Relaxed crystal structures

Cu2O (Pn-3m), relaxed in HSEsol:
{"group": "Pn-3m", "origin": 2, "cell": {"a": 4.226}, "sites": [["Cu", "4b", 0, 0, 0], ["O", "2a", 0.25, 0.25, 0.25]]}

TlO(OH) (Pnma), relaxed in r2SCAN:
{"group": "Pnma", "cell": {"a": 11.069, "b": 3.461, "c": 4.924}, "sites": [["Tl", "4c", 0.1422, 0.25, 0.9114], ["O", "4c", 0.8166, 0.25, 0.3536], ["O", "4c", 0.9348, 0.25, 0.8191], ["H", "4c", 0.9011, 0.25, 0.6293]]}
